Relaxed structures from a DFT study of one added water molecule (whole or as two hydroxyls) in amorphous In2O3

They can include metastable forms and reference structures, such as a clean host or a free molecule. Learned potentials proposed many of the starting structures, and made any amorphous part.

A periodic cell (H2In72O109), relaxed in r2SCAN:
183
Lattice="13.4364 0 0 0 13.4364 0 0 0 13.4364" pbc="T T T"
O 12.589 12.004 0.103
O 11.145 4.038 0.242
O 2.747 11.515 0.175
O 1.998 3.78 0.258
In 7.355 9.663 0.313
O 12.395 1.721 0.418
O 6.433 7.662 0.446
O 8.442 2.167 0.481
O 0.211 9.338 0.474
In 6.846 3.549 0.637
O 11.052 6.904 0.579
In 2.292 9.196 0.563
O 1.885 7.096 0.824
In 13.322 3.826 1.04
O 8.046 5.338 1.058
O 9.331 13.019 1.064
O 10.665 10.413 1.199
O 5.557 10.646 1.234
In 13.187 7.175 1.337
In 2.604 13.085 1.571
O 6.634 0.457 1.727
In 3.732 3.899 1.75
In 10.334 5.275 1.686
In 10.065 8.461 1.681
In 12.676 10.63 1.873
O 4.532 5.852 1.976
O 8.05 10.375 2.154
O 3.239 1.785 2.329
In 6.566 6.506 2.253
In 12.369 0.943 2.389
In 8.662 1.212 2.39
O 5.748 3.241 2.352
O 12.56 5.431 2.507
O 3.046 8.879 2.476
O 11.975 8.544 2.622
In 6.627 12.028 2.617
O 0.934 0.163 2.661
In 9.796 11.652 2.765
O 10.585 1.855 2.939
O 13.427 2.778 2.861
O 2.056 4.67 2.898
O 8.653 7.531 2.897
In 2.806 6.645 2.955
In 4.82 9.661 3.018
O 11.804 12.391 2.961
O 4.258 12.711 2.999
In 5.181 1.366 3.197
O 0.759 10.954 3.203
O 0.928 7.634 3.421
O 9.718 4.727 3.47
O 5.925 8.043 3.666
O 8.406 12.897 3.677
In 1.703 1.863 3.791
O 7.897 2.217 4.068
In 0.252 4.576 4.124
In 7.817 9.207 4.074
O 6.896 5.612 4.179
In 1.675 9.471 4.243
O 9.765 10.06 4.152
O 6.233 10.776 4.218
In 12.477 7.641 4.461
In 10.233 3.095 4.624
In 13.316 12.399 4.592
In 8.933 6.221 4.767
O 3.652 10.099 4.819
O 4.702 2.685 4.925
O 5.937 0.203 4.978
In 6.752 3.689 5.03
O 3.491 6.229 5.047
O 0.382 0.901 5.147
In 4.552 11.994 5.086
In 7.99 0.56 5.447
O 1.64 3.335 5.376
O 10.857 6.747 5.4
In 5.579 6.766 5.456
O 12.809 9.462 5.519
O 12.115 3.707 5.6
O 0.068 6.099 5.574
O 7.975 7.943 5.748
In 10.973 10.392 5.743
O 11.537 12.356 5.806
O 8.806 4.308 5.891
O 1.271 11.478 5.893
O 9.805 1.572 6.084
In 3.499 4.233 6.057
H 1.899 12.188 6.138
O 1.862 8.648 6.199
O 3.416 13.278 6.343
O 5.585 4.847 6.472
In 5.008 1.267 6.615
In 0.012 2.316 6.591
O 6.934 2.312 6.886
In 11.754 5.527 6.908
In 1.546 6.709 6.92
In 3.812 9.34 6.856
O 8.417 12.661 6.954
O 5.075 11.103 7.052
O 5.071 7.779 7.197
In 10.532 13.405 7.338
In 0.562 9.967 7.38
In 8.997 2.973 7.52
O 10.012 10.092 7.476
O 4.097 2.77 7.747
In 8.813 8.47 7.685
O 2.65 5.214 7.828
O 12.213 1.216 7.93
In 6.899 11.657 7.931
O 10.597 7.069 8.147
O 2.603 10.451 8.24
In 5.953 3.843 8.3
O 10.675 4.203 8.283
O 13.344 5.987 8.28
O 7.921 6.722 8.296
In 3.586 12.294 8.268
O 1.025 2.764 8.365
H 11.352 7.688 8.372
O 12.973 11.431 8.404
O 5.37 0.003 8.507
O 12.539 8.825 8.569
O 2.036 7.882 8.742
O 7.113 9.595 8.652
O 9.611 1.525 8.961
O 7.985 4.079 9.047
In 6.195 7.513 9.05
O 2.045 0.057 9.136
In 2.82 2.048 9.213
In 11.229 10.395 9.231
O 10.673 12.414 9.23
In 13.325 13.267 9.193
In 9.403 5.682 9.3
In 0.821 4.47 9.484
O 5.21 5.432 9.482
In 3.32 6.354 9.551
In 11.449 2.572 9.677
In 0.19 7.61 9.878
O 7.496 12.203 9.877
O 4.438 8.148 10.034
O 9.481 9.176 10
O 5.91 2.668 10.173
In 2.895 9.539 10.184
In 9.249 13.389 10.318
In 5.799 0.462 10.537
O 12.884 1.294 10.623
O 12.541 4.133 10.59
In 7.767 10.229 10.626
O 3.799 11.446 10.611
O 2.768 3.587 10.688
O 1.51 6.069 10.687
In 7.984 3.018 10.847
O 3.743 1.035 10.969
O 6.914 7.288 11.065
O 1.078 9.201 11.057
O 0.497 12.241 11.142
O 10.015 3.107 11.249
In 5.026 4.31 11.333
O 9.687 6.129 11.344
O 12.167 7.303 11.313
O 7.743 0.998 11.413
In 2.462 12.834 11.373
O 11.34 10.32 11.53
In 10.429 8.304 11.64
O 10.561 0.224 12.034
In 11.651 5.363 12.013
O 3.981 6.033 11.976
O 6.222 9.822 11.962
O 7.047 4.429 12.135
In 5.164 7.816 12.116
In 13.327 10.473 12.115
In 13.062 0.333 12.441
O 5.673 12.928 12.438
In 2.918 2.354 12.466
O 3.622 9.192 12.46
O 8.423 11.351 12.48
In 7.961 6.431 12.635
In 2.011 5.709 12.701
In 4.684 11.101 12.697
O 1.816 0.651 13.036
In 10.45 11.758 13.004
In 10.401 2.145 13.056
O 4.717 3.243 13.197
O 13.396 5.523 13.239
O 8.987 8.402 13.165
In 7.576 13.322 13.229

A periodic cell (H2In72O109), relaxed in HSE06:
183
Lattice="13.4364 0 0 0 13.4364 0 0 0 13.4364" pbc="T T T"
O 2.886 11.783 0.065
O 12.574 12.03 0.085
O 11.112 4.027 0.22
O 1.989 3.798 0.268
In 7.376 9.645 0.315
O 12.349 1.708 0.428
O 6.444 7.656 0.449
O 8.461 2.173 0.499
O 0.265 9.416 0.472
In 6.866 3.542 0.624
O 11.045 6.873 0.621
In 2.283 9.057 0.558
O 1.818 7.038 0.833
In 13.292 3.807 1.034
O 8.036 5.344 1.054
O 9.343 13.011 1.069
O 10.694 10.405 1.209
O 5.571 10.626 1.238
In 13.153 7.11 1.363
In 2.701 13.208 1.568
O 6.662 0.432 1.697
In 3.731 3.903 1.725
In 10.28 5.24 1.657
In 10.094 8.454 1.69
In 12.696 10.661 1.861
O 4.518 5.864 1.96
O 8.062 10.365 2.145
O 5.72 3.252 2.276
In 6.544 6.495 2.254
In 12.379 0.937 2.399
In 8.67 1.197 2.396
O 3.286 1.793 2.37
O 12.588 5.378 2.508
O 3.055 8.869 2.463
O 0.975 0.161 2.623
O 12.01 8.508 2.618
In 6.619 12.019 2.598
O -0.001 2.764 2.845
In 9.799 11.648 2.755
O 2.09 4.654 2.926
O 8.684 7.529 2.897
O 10.578 1.824 2.995
In 2.823 6.618 2.997
In 4.829 9.647 3.015
O 11.808 12.403 2.963
O 4.322 12.745 3.009
In 5.282 1.407 3.234
O 0.691 10.921 3.28
O 9.73 4.689 3.454
O 0.96 7.617 3.457
O 5.941 8.039 3.66
O 8.405 12.881 3.666
In 1.704 1.854 3.774
O 7.68 2.13 4.009
In 0.288 4.564 4.125
In 7.829 9.199 4.056
O 6.909 5.606 4.18
In 1.688 9.455 4.246
O 9.765 10.072 4.15
O 6.235 10.763 4.195
In 12.495 7.634 4.477
In 10.313 3.106 4.64
In 13.296 12.39 4.621
In 8.951 6.207 4.731
O 3.65 10.111 4.804
O 4.736 2.703 4.943
O 5.931 0.188 5.04
O 3.56 6.214 5.018
O 0.349 0.904 5.102
In 6.772 3.694 5.073
In 4.56 12.001 5.086
In 7.981 0.534 5.427
O 1.663 3.307 5.362
O 10.879 6.688 5.372
In 5.606 6.767 5.466
O 12.149 3.696 5.61
O 0.082 6.083 5.577
O 12.775 9.42 5.575
O 8.004 7.931 5.727
In 10.957 10.373 5.747
O 11.536 12.324 5.834
O 8.818 4.27 5.85
O 1.243 11.489 5.931
In 3.512 4.248 6.044
O 9.773 1.573 6.051
O 1.867 8.653 6.21
H 1.887 12.181 6.17
O 3.426 13.266 6.356
O 5.6 4.862 6.489
In 5.001 1.273 6.628
In 0.033 2.291 6.583
In 3.821 9.361 6.841
O 6.922 2.337 6.918
In 11.759 5.519 6.912
O 8.404 12.665 6.95
In 1.502 6.731 6.956
O 5.08 11.113 7.053
O 5.094 7.817 7.184
In 10.529 13.416 7.327
In 0.553 9.972 7.398
In 8.976 2.968 7.507
O 10.017 10.05 7.475
In 8.78 8.472 7.674
O 4.088 2.772 7.75
O 2.664 5.259 7.788
O 12.232 1.193 7.918
In 6.891 11.675 7.939
O 10.58 7.062 8.13
O 2.615 10.45 8.229
O 1.009 2.793 8.342
In 5.931 3.853 8.311
O 10.652 4.208 8.26
O 13.33 5.983 8.291
O 7.9 6.755 8.338
In 3.58 12.303 8.29
H 11.323 7.677 8.372
O 5.365 0.005 8.532
O 12.998 11.416 8.482
O 12.537 8.828 8.598
O 7.113 9.606 8.668
O 2.005 7.888 8.762
O 9.626 1.522 8.919
O 7.979 4.083 9.037
O 2.042 0.085 9.093
In 6.17 7.543 9.069
In 2.792 2.049 9.192
In 11.219 10.4 9.226
O 10.626 12.396 9.191
In 13.358 13.266 9.21
In 9.39 5.685 9.284
In 0.793 4.465 9.498
O 5.171 5.44 9.484
In 3.291 6.361 9.545
In 11.432 2.56 9.655
In 0.18 7.626 9.906
O 7.519 12.205 9.867
O 9.479 9.2 10.026
O 4.404 8.151 10.056
O 5.892 2.713 10.187
In 2.884 9.565 10.169
In 9.24 13.407 10.287
In 5.778 0.507 10.543
O 12.796 1.246 10.629
O 2.668 3.585 10.643
O 12.508 4.117 10.571
In 7.779 10.263 10.629
O 3.79 11.443 10.603
O 1.491 6.07 10.685
In 7.973 3.032 10.833
O 3.726 1.045 10.969
O 6.847 7.218 11.085
O 1.101 9.2 11.089
O 9.998 3.081 11.224
O 0.568 12.272 11.181
In 5.064 4.376 11.348
O 9.675 6.125 11.328
O 12.147 7.287 11.32
O 7.728 1.021 11.386
O 11.366 10.318 11.535
In 2.527 12.832 11.509
In 10.434 8.315 11.63
O 10.459 0.206 12.031
In 11.63 5.345 11.995
O 3.947 6.047 11.99
O 6.249 9.799 11.962
O 7.067 4.423 12.146
In 5.146 7.82 12.134
In 13.346 10.509 12.1
In 2.897 2.418 12.411
O 5.73 12.918 12.398
In 13.112 0.361 12.46
O 3.645 9.226 12.533
O 8.432 11.33 12.501
In 7.963 6.443 12.635
In 1.975 5.684 12.688
In 4.743 11.107 12.695
O 1.767 0.783 13.022
In 10.387 2.126 13.022
In 10.456 11.754 13.003
O 4.689 3.279 13.147
O 13.363 5.484 13.221
O 9.01 8.385 13.166
In 7.616 13.322 13.203

A periodic cell (H2In72O109), relaxed in r2SCAN:
183
Lattice="13.4364 0 0 0 13.4364 0 0 0 13.4364" pbc="T T T"
O 12.666 12.017 0.074
O 1.937 3.766 0.201
O 11.075 4.053 0.222
In 7.315 9.671 0.321
O 12.319 1.68 0.375
O 8.452 2.171 0.456
O 6.377 7.665 0.467
In 2.27 8.97 0.489
In 6.873 3.555 0.577
O 11.047 7.008 0.629
O 0.279 9.446 0.625
O 1.791 6.982 0.831
In 13.227 3.785 1.003
O 8.018 5.349 1.052
O 9.432 13.036 1.079
In 2.337 13.365 1.07
O 10.758 10.425 1.276
O 5.527 10.709 1.252
In 13.125 7.147 1.387
O 6.711 0.4 1.606
In 3.686 3.874 1.599
In 10.273 5.322 1.648
In 10.053 8.532 1.799
O 4.468 5.83 1.902
In 12.773 10.732 2.005
O 8.091 10.32 2.149
O 3.284 1.684 2.197
O 5.706 3.337 2.224
In 6.491 6.455 2.245
O 0.866 0.227 2.414
In 12.314 0.894 2.383
In 8.634 1.183 2.382
O 3.046 8.777 2.45
O 12.501 5.409 2.504
O 3.018 11.826 2.5
In 6.677 11.995 2.629
O 12.014 8.588 2.7
O 13.353 2.777 2.836
In 9.85 11.631 2.821
O 2.048 4.574 2.862
O 8.644 7.466 2.91
O 10.525 1.799 2.997
In 2.805 6.538 2.977
In 4.788 9.665 3.006
H 3.827 12.396 2.985
O 11.843 12.361 3.023
In 5.332 1.503 3.122
H 2.207 11.748 3.062
O 9.643 4.621 3.39
O 0.914 7.538 3.427
O 4.893 12.937 3.509
In 1.685 1.826 3.632
O 5.845 7.981 3.648
O 0.72 11.013 3.665
O 8.405 12.834 3.665
O 7.42 1.902 4.019
In 0.242 4.572 4.101
In 7.773 9.122 4.071
O 6.845 5.529 4.158
In 1.766 9.318 4.151
O 9.735 9.961 4.155
O 6.271 10.655 4.228
In 12.445 7.652 4.519
In 10.386 3.137 4.622
In 8.896 6.139 4.709
O 3.64 10.109 4.858
O 0.342 0.871 4.989
O 4.784 2.534 4.962
In 13.202 12.348 5.046
In 6.777 3.625 5.101
O 3.429 6.177 5.074
O 1.686 3.257 5.284
O 10.804 6.699 5.355
In 4.761 11.871 5.351
In 8.123 0.399 5.478
In 5.583 6.732 5.474
O 12.178 3.725 5.571
O 0.04 6.089 5.577
O 11.216 12.33 5.643
O 7.881 7.818 5.731
O 12.658 9.407 5.708
O 8.807 4.233 5.82
In 10.801 10.34 5.835
O 9.789 1.605 6
In 3.506 4.139 6.068
O 6.319 13.078 6.053
O 1.808 8.659 6.15
O 3.523 13.239 6.418
In 0.07 2.296 6.48
O 5.547 4.817 6.46
In 5.106 1.202 6.736
In 1.57 6.686 6.855
In 3.753 9.28 6.918
O 6.962 2.387 6.988
In 11.68 5.644 7.003
O 8.716 12.52 7.004
O 0.164 11.942 7.141
O 4.955 7.678 7.222
O 5.062 10.917 7.274
In 10.588 13.428 7.306
In 0.547 9.926 7.375
In 9.026 2.949 7.511
O 9.962 9.931 7.593
In 8.808 8.248 7.656
O 12.271 1.182 7.757
O 4.13 2.755 7.755
O 2.612 5.192 7.823
In 6.957 11.75 7.878
O 10.717 4.115 8.245
O 10.493 6.977 8.185
O 2.492 10.449 8.207
O 1.005 2.8 8.258
In 5.991 3.89 8.32
O 13.34 6.109 8.275
O 7.754 6.585 8.297
In 3.599 12.249 8.311
O 7.153 9.507 8.636
O 1.999 7.91 8.701
O 5.435 13.358 8.669
O 9.729 1.413 8.875
O 12.831 9.417 9
In 13.308 13.116 8.956
O 2.014 0.049 9.088
In 2.757 2.036 9.125
O 8.046 4.021 9.077
In 6.149 7.577 9.053
O 11.119 12.316 9.175
In 9.363 5.684 9.316
In 0.845 4.513 9.382
In 10.98 10.229 9.406
O 5.176 5.448 9.484
In 3.293 6.372 9.528
In 11.527 2.55 9.567
O 7.871 12.033 9.768
In 0.141 7.644 9.874
O 4.373 8.165 10.064
O 5.928 2.721 10.208
O 9.444 9.009 10.191
In 2.816 9.553 10.167
In 9.436 13.307 10.241
O 12.869 1.189 10.414
O 2.696 3.645 10.539
O 12.617 4.076 10.536
O 3.762 11.425 10.483
In 5.758 0.593 10.591
O 1.48 6.104 10.643
In 7.742 10.134 10.611
O 3.683 1.066 10.911
In 8.027 2.984 10.87
O 0.394 12.11 10.908
O 6.864 7.29 11.082
O 10.084 3.038 11.198
In 2.358 12.842 11.215
O 7.834 0.934 11.318
In 5.048 4.378 11.326
O 12.152 7.233 11.295
O 1.185 9.035 11.326
O 9.659 6.062 11.406
O 11.329 10.23 11.665
In 10.457 8.203 11.845
In 11.634 5.255 11.915
O 10.604 0.137 11.999
O 3.923 6.047 11.994
O 6.199 9.842 11.959
O 7.069 4.437 12.112
In 5.128 7.826 12.131
In 13.355 10.453 12.129
In 12.901 0.303 12.254
In 2.826 2.449 12.278
O 5.728 12.95 12.376
O 8.43 11.311 12.543
In 1.911 5.68 12.635
O 3.687 9.265 12.57
In 4.677 11.178 12.629
O 1.548 0.85 12.723
In 7.926 6.46 12.651
In 10.385 2.125 13.043
O 4.656 3.236 13.094
In 10.466 11.702 13.07
O 2.743 11.877 13.123
O 13.313 5.482 13.214
In 7.647 13.278 13.166
O 8.943 8.38 13.27

A periodic cell (H2In72O109), relaxed in HSE06:
183
Lattice="13.4364 0 0 0 13.4364 0 0 0 13.4364" pbc="T T T"
O 12.64 12.045 0.055
O 1.915 3.776 0.189
O 11.07 4.058 0.21
In 7.324 9.652 0.327
O 12.302 1.685 0.365
O 8.49 2.184 0.492
O 6.383 7.664 0.48
In 2.284 8.973 0.545
In 6.932 3.559 0.615
O 0.338 9.55 0.631
O 11.053 6.984 0.665
O 1.755 7.005 0.825
In 13.231 3.78 1.002
O 8.017 5.366 1.066
O 9.425 13.011 1.069
In 2.336 13.419 1.056
O 10.775 10.41 1.277
O 5.535 10.686 1.264
In 13.126 7.112 1.416
O 6.734 0.372 1.583
In 3.679 3.87 1.569
In 10.286 5.302 1.653
In 10.082 8.519 1.798
O 4.471 5.816 1.899
In 12.781 10.753 2.013
O 8.097 10.312 2.142
O 3.274 1.687 2.209
O 5.685 3.294 2.17
In 6.48 6.452 2.254
O 0.855 0.237 2.39
In 12.306 0.886 2.361
In 8.643 1.154 2.375
O 12.524 5.382 2.509
O 3.075 8.764 2.48
O 2.98 11.854 2.496
In 6.678 11.985 2.619
O 12.048 8.566 2.697
O 13.354 2.765 2.824
O 2.047 4.577 2.842
In 9.85 11.617 2.805
O 8.685 7.478 2.922
O 10.525 1.771 3.011
In 2.823 6.516 2.998
In 4.821 9.643 3.023
H 3.768 12.368 2.969
O 11.836 12.361 3.013
In 5.335 1.496 3.128
H 2.18 11.771 3.065
O 9.668 4.615 3.391
O 0.945 7.536 3.453
O 4.915 12.933 3.5
In 1.674 1.823 3.623
O 5.88 7.974 3.658
O 0.716 11.005 3.697
O 8.411 12.821 3.652
O 7.423 1.898 4.003
In 0.254 4.557 4.104
In 7.803 9.116 4.074
O 6.861 5.518 4.158
In 1.784 9.318 4.162
O 9.745 9.981 4.164
O 6.293 10.647 4.222
In 12.466 7.64 4.528
In 10.386 3.121 4.618
In 8.914 6.131 4.7
O 3.658 10.127 4.852
O 0.403 0.849 5.01
O 4.809 2.537 4.96
O 3.512 6.144 5.025
In 6.784 3.616 5.114
In 13.232 12.348 5.084
O 1.699 3.257 5.262
O 10.831 6.666 5.34
In 4.792 11.889 5.342
In 8.131 0.384 5.453
O 12.183 3.696 5.544
In 5.602 6.713 5.481
O 0.047 6.073 5.583
O 7.918 7.809 5.727
O 12.663 9.371 5.733
O 11.259 12.301 5.673
O 8.809 4.218 5.807
In 10.821 10.322 5.837
O 9.769 1.599 5.996
In 3.508 4.163 6.059
O 6.328 13.111 6.06
O 1.838 8.649 6.157
O 3.554 13.234 6.425
In 0.066 2.292 6.463
O 5.556 4.81 6.469
In 5.103 1.218 6.732
In 1.507 6.704 6.907
In 3.794 9.298 6.886
O 6.947 2.407 7.008
In 11.659 5.644 7.012
O 8.718 12.52 6.983
O 4.989 7.707 7.206
O 0.199 11.918 7.159
O 5.093 10.937 7.26
In 10.584 13.426 7.296
In 0.569 9.91 7.385
In 9.011 2.947 7.504
O 9.966 9.902 7.579
O 12.278 1.158 7.731
O 4.112 2.753 7.747
In 8.778 8.251 7.665
O 2.615 5.232 7.791
In 6.959 11.797 7.884
O 0.977 2.836 8.225
O 10.702 4.105 8.228
O 10.444 6.952 8.169
O 2.533 10.433 8.184
In 5.967 3.891 8.333
O 13.308 6.103 8.295
O 7.728 6.614 8.348
In 3.608 12.25 8.307
O 1.956 7.909 8.722
O 7.137 9.505 8.68
O 5.441 13.354 8.69
O 9.732 1.412 8.858
O 12.81 9.4 8.973
In 13.306 13.122 8.95
O 2.014 0.054 9.074
In 2.715 2.046 9.089
O 8.037 4.018 9.078
In 6.123 7.599 9.085
O 11.117 12.316 9.162
In 9.335 5.681 9.317
In 0.795 4.505 9.411
In 10.978 10.24 9.385
O 5.127 5.424 9.499
In 3.261 6.359 9.533
In 11.498 2.556 9.563
O 7.918 12.042 9.745
In 0.128 7.66 9.899
O 4.336 8.147 10.079
In 2.805 9.555 10.146
O 5.921 2.746 10.227
O 9.44 9.056 10.201
In 9.448 13.331 10.24
O 12.826 1.187 10.398
O 2.566 3.621 10.497
O 12.558 4.09 10.537
O 3.734 11.417 10.48
In 5.732 0.627 10.601
In 7.742 10.181 10.617
O 1.461 6.106 10.653
O 3.665 1.093 10.888
In 8.012 2.978 10.865
O 0.409 12.139 10.917
O 6.78 7.187 11.12
O 10.054 3.006 11.19
In 2.371 12.864 11.211
O 7.821 0.937 11.322
O 12.132 7.245 11.304
O 1.17 9.08 11.295
In 5.099 4.43 11.367
O 9.649 6.07 11.399
O 11.345 10.234 11.662
In 10.445 8.23 11.821
In 11.626 5.281 11.931
O 10.585 0.134 11.999
O 3.899 6.047 12.016
O 6.213 9.822 11.965
In 13.361 10.486 12.133
In 12.897 0.319 12.241
In 2.791 2.484 12.233
O 7.092 4.404 12.153
In 5.1 7.824 12.161
O 5.753 12.916 12.333
O 8.438 11.296 12.543
In 1.893 5.692 12.645
O 3.685 9.273 12.617
In 4.687 11.171 12.629
O 1.536 0.879 12.706
In 7.93 6.465 12.664
In 10.384 2.131 13.029
O 4.597 3.256 13.056
In 10.473 11.697 13.069
O 2.812 11.97 13.119
In 7.65 13.251 13.149
O 13.303 5.477 13.222
O 8.957 8.365 13.265
